Relaxed crystal structures

Zr18B36C (Cmmm), no spin, relaxed in r2SCAN:
{"group": "Cmmm", "cell": {"a": 9.519, "b": 16.826, "c": 7.074}, "sites": [["C", "2a", 0, 0, 0], ["B", "4i", 0, 0.0831, 0], ["B", "4i", 0, 0.2795, 0], ["B", "4i", 0, 0.3896, 0], ["B", "8p", 0.332, 0.0564, 0], ["B", "8p", 0.331, 0.2752, 0], ["B", "8p", 0.3292, 0.3794, 0], ["B", "4j", 0, 0.0559, 0.5], ["B", "4j", 0, 0.2792, 0.5], ["B", "4j", 0, 0.3897, 0.5], ["B", "8q", 0.3322, 0.0556, 0.5], ["B", "8q", 0.3324, 0.2771, 0.5], ["B", "8q", 0.334, 0.3893, 0.5], ["Zr", "8n", 0, 0.1715, 0.2559], ["Zr", "4l", 0, 0.5, 0.2499], ["Zr", "16r", 0.3332, 0.1663, 0.2514], ["Zr", "8o", 0.1636, 0, 0.2439]]}
